Relaxed surfaces of CuNbO3 (C2/m)

Miller indices refer to the conventional cell with roughly a = 9.5 Å, b = 8.4 Å, c = 6.8 Å, beta = 91.0°. A slab's termination, or an adsorbate's site, needn't be the most stable one. Unless it was free, the lattice is the bulk crystal's, which may come from another functional.

A (110) slab with H2O added as an adsorbate (Cu8H2Nb8O25), relaxed in r2SCAN with the first 11 atoms held:
43
Lattice="6.4067 0 0 -0.041 6.7458 0 0 0 26.6494" pbc="T T F"
O 2.079 5.368 6.083
Cu 1.473 0.282 6.385
O 6.162 4.066 6.528
O 3.513 2.983 6.575
O 0.807 1.965 6.654
Cu 5.504 5.729 6.734
Nb 1.77 3.778 6.874
O 4.92 0.618 7.006
Nb 5.238 2.383 7.162
O 1.775 4.085 8.723
O 5.293 2.681 9.047
O 2.2 6.594 10.123
O 6.127 5.139 10.426
Nb 1.775 4.894 10.486
Cu 1.57 1.389 10.715
Nb 5.252 3.397 10.796
O 3.536 4.116 10.838
Cu 5.553 0.02 11.094
O 0.875 2.987 11.245
O 4.788 1.63 11.627
O 1.551 5.124 12.545
O 5.48 3.783 12.904
Cu 0.796 6.736 13.091
O 2.802 2.618 13.317
Nb 1.107 3.388 13.402
Cu 4.798 5.379 13.474
Nb 4.57 1.83 13.647
O 0.209 1.626 13.739
O 4.137 0.153 14.106
O 1.076 4.041 15.156
O 4.57 2.749 15.374
O 1.396 6.324 16.835
Nb 1.112 4.546 17.029
Cu 0.803 1.195 17.179
Nb 4.592 3.099 17.196
O 5.522 4.951 17.381
O 2.885 3.953 17.544
O 0.163 2.826 17.601
Cu 4.85 6.631 17.663
O 4.226 1.526 18.029
O 1.213 5.066 19.339
H 1.149 6.03 19.346
H 2.132 4.866 19.555

A (110) slab with NH3 added as an adsorbate (Cu8H3NNb8O24), relaxed in r2SCAN with the first 11 atoms held:
44
Lattice="6.4067 0 0 -0.041 6.7458 0 0 0 26.6494" pbc="T T F"
O 2.079 5.368 6.083
Cu 1.473 0.282 6.385
O 6.162 4.066 6.528
O 3.513 2.983 6.575
O 0.807 1.965 6.654
Cu 5.504 5.729 6.734
Nb 1.77 3.778 6.874
O 4.92 0.618 7.006
Nb 5.238 2.383 7.162
O 1.775 4.085 8.723
O 5.293 2.681 9.047
O 2.201 6.596 10.132
O 6.128 5.143 10.422
Nb 1.78 4.892 10.486
Cu 1.57 1.392 10.72
Nb 5.259 3.404 10.793
O 3.539 4.118 10.841
Cu 5.549 0.023 11.089
O 0.876 2.991 11.248
O 4.785 1.632 11.626
O 1.547 5.129 12.544
O 5.478 3.789 12.901
Cu 0.837 0 13.083
O 2.805 2.636 13.341
Nb 1.101 3.401 13.415
Cu 4.795 5.385 13.468
Nb 4.569 1.83 13.636
O 0.211 1.632 13.736
O 4.126 0.156 14.1
O 1.047 4.066 15.157
O 4.608 2.734 15.379
O 1.408 6.375 16.848
Nb 1.126 4.603 17.042
Cu 0.805 1.241 17.204
Nb 4.613 3.125 17.187
O 5.508 4.996 17.378
O 2.901 3.985 17.479
O 0.172 2.874 17.643
Cu 4.839 6.68 17.668
O 4.227 1.578 18.075
N 1.203 5.01 19.352
H 1.997 5.608 19.549
H 0.356 5.471 19.666
H 1.316 4.136 19.851

A (110) slab with NH3 added as an adsorbate (Cu8H3NNb8O24), relaxed in r2SCAN with the first 11 atoms held:
44
Lattice="6.4067 0 0 -0.041 6.7458 0 0 0 26.6494" pbc="T T F"
O 2.079 5.368 6.083
Cu 1.473 0.282 6.385
O 6.162 4.066 6.528
O 3.513 2.983 6.575
O 0.807 1.965 6.654
Cu 5.504 5.729 6.734
Nb 1.77 3.778 6.874
O 4.92 0.618 7.006
Nb 5.238 2.383 7.162
O 1.775 4.085 8.723
O 5.293 2.681 9.047
O 2.206 6.631 10.057
O 6.128 5.154 10.414
Nb 1.766 4.943 10.459
Cu 1.568 1.412 10.687
Nb 5.234 3.407 10.794
O 3.533 4.144 10.814
Cu 5.549 0.039 11.084
O 0.887 3.009 11.247
O 4.8 1.653 11.634
O 1.57 5.161 12.506
O 5.482 3.802 12.9
Cu 0.863 0.032 13.044
O 2.847 2.683 13.349
Nb 1.138 3.407 13.347
Cu 4.794 5.4 13.442
O 0.247 1.659 13.722
Nb 4.61 1.873 13.683
O 4.159 0.183 14.066
O 1.056 4.155 15.086
O 4.618 2.693 15.446
Nb 1.105 4.473 16.967
O 1.382 6.231 17.162
Nb 4.618 3.083 17.273
O 5.499 4.927 17.429
O 2.835 3.841 17.569
O 0.169 2.826 17.683
Cu 4.903 6.634 17.784
Cu 0.932 1.097 17.881
O 4.298 1.538 18.224
H 2.837 1.389 19.465
N 1.858 1.322 19.759
H 1.613 2.17 20.255
H 1.768 0.543 20.399

A (110) slab with NH3 added as an adsorbate (Cu8H3NNb8O24), relaxed in r2SCAN with the first 11 atoms held:
44
Lattice="6.4067 0 0 -0.041 6.7458 0 0 0 26.6494" pbc="T T F"
O 2.079 5.368 6.083
Cu 1.473 0.282 6.385
O 6.162 4.066 6.528
O 3.513 2.983 6.575
O 0.807 1.965 6.654
Cu 5.504 5.729 6.734
Nb 1.77 3.778 6.874
O 4.92 0.618 7.006
Nb 5.238 2.383 7.162
O 1.775 4.085 8.723
O 5.293 2.681 9.047
O 2.201 6.586 10.16
O 6.131 5.124 10.439
Nb 1.771 4.879 10.488
Cu 1.545 1.378 10.733
Nb 5.245 3.374 10.806
O 3.539 4.116 10.85
Cu 5.497 6.742 11.099
O 0.877 2.989 11.257
O 4.781 1.611 11.625
O 1.546 5.117 12.563
O 5.468 3.755 12.914
Cu 0.798 6.736 13.093
O 2.8 2.613 13.345
Nb 1.105 3.392 13.416
Cu 4.796 5.36 13.466
O 0.2 1.614 13.74
Nb 4.568 1.811 13.655
O 4.108 0.13 14.076
O 1.045 4.038 15.168
O 4.589 2.682 15.408
O 1.396 6.339 16.884
Nb 1.12 4.565 17.053
Cu 0.805 1.208 17.235
Nb 4.599 3.079 17.216
O 5.495 4.951 17.404
O 2.894 3.949 17.496
O 0.169 2.84 17.654
Cu 4.832 6.634 17.696
O 4.228 1.535 18.114
N 1.176 4.983 19.366
H 0.351 5.507 19.638
H 2 5.53 19.585
H 1.206 4.114 19.886

A (110) slab with NH3 added as an adsorbate (Cu8H3NNb8O24), relaxed in r2SCAN with the first 11 atoms held:
44
Lattice="6.4067 0 0 -0.041 6.7458 0 0 0 26.6494" pbc="T T F"
O 2.079 5.368 6.083
Cu 1.473 0.282 6.385
O 6.162 4.066 6.528
O 3.513 2.983 6.575
O 0.807 1.965 6.654
Cu 5.504 5.729 6.734
Nb 1.77 3.778 6.874
O 4.92 0.618 7.006
Nb 5.238 2.383 7.162
O 1.775 4.085 8.723
O 5.293 2.681 9.047
O 2.233 6.627 10.053
Nb 1.747 4.949 10.449
O 6.133 5.129 10.44
Cu 1.557 1.391 10.689
Nb 5.2 3.36 10.815
O 3.52 4.128 10.816
Cu 5.544 0.008 11.105
O 0.893 2.995 11.252
O 4.808 1.628 11.64
O 1.587 5.149 12.515
O 5.479 3.766 12.914
Cu 0.883 0.021 13.048
O 2.859 2.641 13.347
Nb 1.168 3.378 13.3
Cu 4.834 5.38 13.467
O 0.26 1.639 13.733
Nb 4.636 1.88 13.757
O 4.21 0.169 14.088
O 1.064 4.122 15.062
O 4.602 2.661 15.495
Nb 1.048 4.384 16.931
O 5.502 4.802 17.272
O 1.411 6.124 17.254
Nb 4.518 2.97 17.383
Cu 0.837 1.038 17.509
O 2.763 3.727 17.55
Cu 4.826 6.442 17.618
O 0.173 2.716 17.717
O 4.195 1.297 18.009
N 4.59 3.544 19.681
H 4.515 4.549 19.798
H 5.473 3.231 20.065
H 3.834 3.091 20.178
